Relaxed structures: Ag(001) on N-ended TaN(11−21) (ε-TaN structure)

The metal film is strained to fit the substrate, and the learned potential PET-MAD placed it. DFT then relaxed the substrate's upper half and the film's two nearest planes, with the rest of the film rigid.

The substrate's slab alone (45 N and 45 Ta atoms), relaxed in r2SCAN+rVV10:
90
Lattice="5.9465 0 0 2.5367 17.6581 0 0 0 27.5583" pbc="T T F"
N 3.052 0.586 5.503
Ta 0.936 1.137 5.503
N 5.776 2.947 5.5
Ta 5.533 5.121 5.502
N 3.898 6.472 5.503
Ta 1.782 7.023 5.503
N 6.622 8.833 5.5
Ta 6.379 11.007 5.502
N 4.743 12.358 5.503
Ta 2.627 12.909 5.503
N 7.468 14.719 5.5
Ta 7.224 16.893 5.502
N 1.604 5.009 5.946
N 2.45 10.895 5.946
N 3.295 16.781 5.946
Ta 4.017 2.227 6.273
Ta 4.863 8.114 6.273
Ta 5.708 13.999 6.273
Ta 0.992 3.452 7.27
Ta 3.235 5.393 7.268
Ta 1.837 9.338 7.27
Ta 4.081 11.279 7.268
Ta 2.683 15.224 7.27
Ta 4.927 17.165 7.268
N 1.209 1.311 7.514
N 5.324 4.874 7.514
N 2.055 7.197 7.514
N 6.169 10.76 7.514
N 2.901 13.083 7.514
N 7.015 16.646 7.514
N 3.093 3.297 7.776
N 3.938 9.183 7.776
N 4.784 15.069 7.776
Ta 5.368 0.669 8.24
Ta 6.213 6.555 8.24
Ta 7.059 12.441 8.24
Ta 2.4 1.805 9.216
Ta 4.664 3.767 9.216
Ta 3.246 7.691 9.216
Ta 5.51 9.653 9.216
Ta 4.091 13.577 9.216
Ta 6.356 15.539 9.216
N 0.802 3.241 9.424
N 3.47 5.553 9.424
N 1.648 9.127 9.424
N 4.315 11.439 9.424
N 2.493 15.014 9.424
N 5.161 17.325 9.424
N 4.484 1.687 9.768
N 5.33 7.573 9.768
N 6.176 13.459 9.768
Ta 1.689 4.901 10.215
Ta 2.535 10.788 10.214
Ta 3.382 16.673 10.213
Ta 3.849 0.139 11.137
Ta 6.114 2.103 11.133
Ta 4.684 6.027 11.139
Ta 6.956 7.988 11.135
Ta 5.537 11.911 11.138
Ta 7.805 13.875 11.133
N 4.853 3.914 11.335
N 5.703 9.8 11.339
N 6.55 15.685 11.337
N 2.234 1.569 11.391
N 3.072 7.454 11.385
N 3.922 13.339 11.388
N 5.901 0.075 11.772
N 6.736 5.961 11.771
N 7.587 11.848 11.773
Ta 3.094 3.227 12.191
Ta 3.928 9.121 12.156
Ta 4.779 15.005 12.162
Ta 1.646 0.194 13.048
Ta 6.042 4.237 13.119
Ta 2.477 6.074 13.056
Ta 6.899 10.118 13.136
Ta 3.333 11.96 13.053
Ta 7.75 15.997 13.134
N 4.504 5.85 13.297
N 5.359 11.72 13.297
N 6.212 17.594 13.294
Ta 5.012 1.409 13.609
N 2.083 4.222 13.574
Ta 5.867 7.307 13.617
N 2.947 10.1 13.559
Ta 6.718 13.186 13.614
N 3.797 15.991 13.56
N 4.9 3.18 14.246
N 5.853 9.051 14.329
N 6.703 14.93 14.323

The substrate's slab alone (45 N and 45 Ta atoms), relaxed in r2SCAN+rVV10:
90
Lattice="5.9465 0 0 2.5367 17.6581 0 0 0 27.5583" pbc="T T F"
N 3.052 0.586 5.503
Ta 0.936 1.137 5.503
N 5.776 2.947 5.5
Ta 5.533 5.121 5.502
N 3.898 6.472 5.503
Ta 1.782 7.023 5.503
N 6.622 8.833 5.5
Ta 6.379 11.007 5.502
N 4.743 12.358 5.503
Ta 2.627 12.909 5.503
N 7.468 14.719 5.5
Ta 7.224 16.893 5.502
N 1.604 5.009 5.946
N 2.45 10.895 5.946
N 3.295 16.781 5.946
Ta 4.017 2.227 6.273
Ta 4.863 8.114 6.273
Ta 5.708 13.999 6.273
Ta 0.992 3.452 7.27
Ta 3.235 5.393 7.268
Ta 1.837 9.338 7.27
Ta 4.081 11.279 7.268
Ta 2.683 15.224 7.27
Ta 4.927 17.165 7.268
N 1.209 1.311 7.514
N 5.324 4.874 7.514
N 2.055 7.197 7.514
N 6.169 10.76 7.514
N 2.901 13.083 7.514
N 7.015 16.646 7.514
N 3.093 3.297 7.776
N 3.938 9.183 7.776
N 4.784 15.069 7.776
Ta 5.368 0.669 8.24
Ta 6.213 6.555 8.24
Ta 7.059 12.441 8.24
Ta 2.4 1.805 9.216
Ta 4.664 3.767 9.216
Ta 3.246 7.691 9.216
Ta 5.51 9.653 9.216
Ta 4.091 13.577 9.216
Ta 6.356 15.539 9.216
N 0.802 3.241 9.424
N 3.47 5.553 9.424
N 1.648 9.127 9.424
N 4.315 11.439 9.424
N 2.493 15.014 9.424
N 5.161 17.325 9.424
N 4.484 1.687 9.768
N 5.33 7.573 9.768
N 6.176 13.459 9.768
Ta 1.689 4.901 10.219
Ta 2.535 10.787 10.219
Ta 3.38 16.673 10.219
Ta 3.845 0.139 11.139
Ta 6.112 2.103 11.136
Ta 4.69 6.025 11.139
Ta 6.958 7.989 11.136
Ta 5.536 11.911 11.139
Ta 7.803 13.875 11.136
N 4.857 3.914 11.34
N 5.703 9.8 11.34
N 6.548 15.686 11.34
N 2.229 1.566 11.388
N 3.075 7.452 11.388
N 3.92 13.338 11.388
N 5.895 0.076 11.773
N 6.74 5.962 11.773
N 7.586 11.848 11.773
Ta 3.085 3.232 12.163
Ta 3.931 9.118 12.163
Ta 4.776 15.004 12.163
Ta 1.642 0.186 13.054
Ta 6.051 4.229 13.137
Ta 2.488 6.072 13.054
Ta 6.897 10.116 13.137
Ta 3.334 11.958 13.054
Ta 7.742 16.002 13.137
N 4.514 5.834 13.3
N 5.359 11.72 13.3
N 6.205 17.606 13.3
Ta 5.025 1.413 13.618
N 2.099 4.214 13.563
Ta 5.871 7.299 13.618
N 2.945 10.1 13.563
Ta 6.716 13.185 13.618
N 3.79 15.986 13.563
N 4.999 3.16 14.321
N 5.845 9.046 14.321
N 6.691 14.933 14.321

The strained film alone (48 Ag atoms), relaxed in r2SCAN+rVV10:
48
Lattice="5.9465 0 0 2.5367 17.6581 0 0 0 27.5583" pbc="T T F"
Ag 2.003 0.721 16.793
Ag 4.977 0.721 16.793
Ag 1.931 3.664 16.793
Ag 4.904 3.664 16.793
Ag 1.858 6.607 16.793
Ag 4.831 6.607 16.793
Ag 1.785 9.55 16.793
Ag 4.758 9.55 16.793
Ag 4.686 12.493 16.793
Ag 7.659 12.493 16.793
Ag 4.613 15.436 16.793
Ag 7.586 15.436 16.793
Ag 0.481 2.193 18.712
Ag 3.454 2.193 18.712
Ag 3.381 5.136 18.712
Ag 6.355 5.136 18.712
Ag 3.309 8.079 18.712
Ag 6.282 8.079 18.712
Ag 3.236 11.022 18.712
Ag 6.209 11.022 18.712
Ag 3.163 13.965 18.712
Ag 6.136 13.965 18.712
Ag 3.091 16.908 18.712
Ag 6.064 16.908 18.712
Ag 2.007 0.723 20.68
Ag 4.98 0.723 20.68
Ag 1.934 3.666 20.68
Ag 4.907 3.666 20.68
Ag 1.861 6.609 20.68
Ag 4.834 6.609 20.68
Ag 1.788 9.552 20.68
Ag 4.762 9.552 20.68
Ag 4.689 12.495 20.68
Ag 7.662 12.495 20.68
Ag 4.616 15.438 20.68
Ag 7.589 15.438 20.68
Ag 0.484 2.195 22.718
Ag 3.457 2.195 22.718
Ag 3.384 5.138 22.718
Ag 6.357 5.138 22.718
Ag 3.311 8.081 22.718
Ag 6.285 8.081 22.718
Ag 3.239 11.024 22.718
Ag 6.212 11.024 22.718
Ag 3.166 13.967 22.718
Ag 6.139 13.967 22.718
Ag 3.093 16.91 22.718
Ag 6.066 16.91 22.718
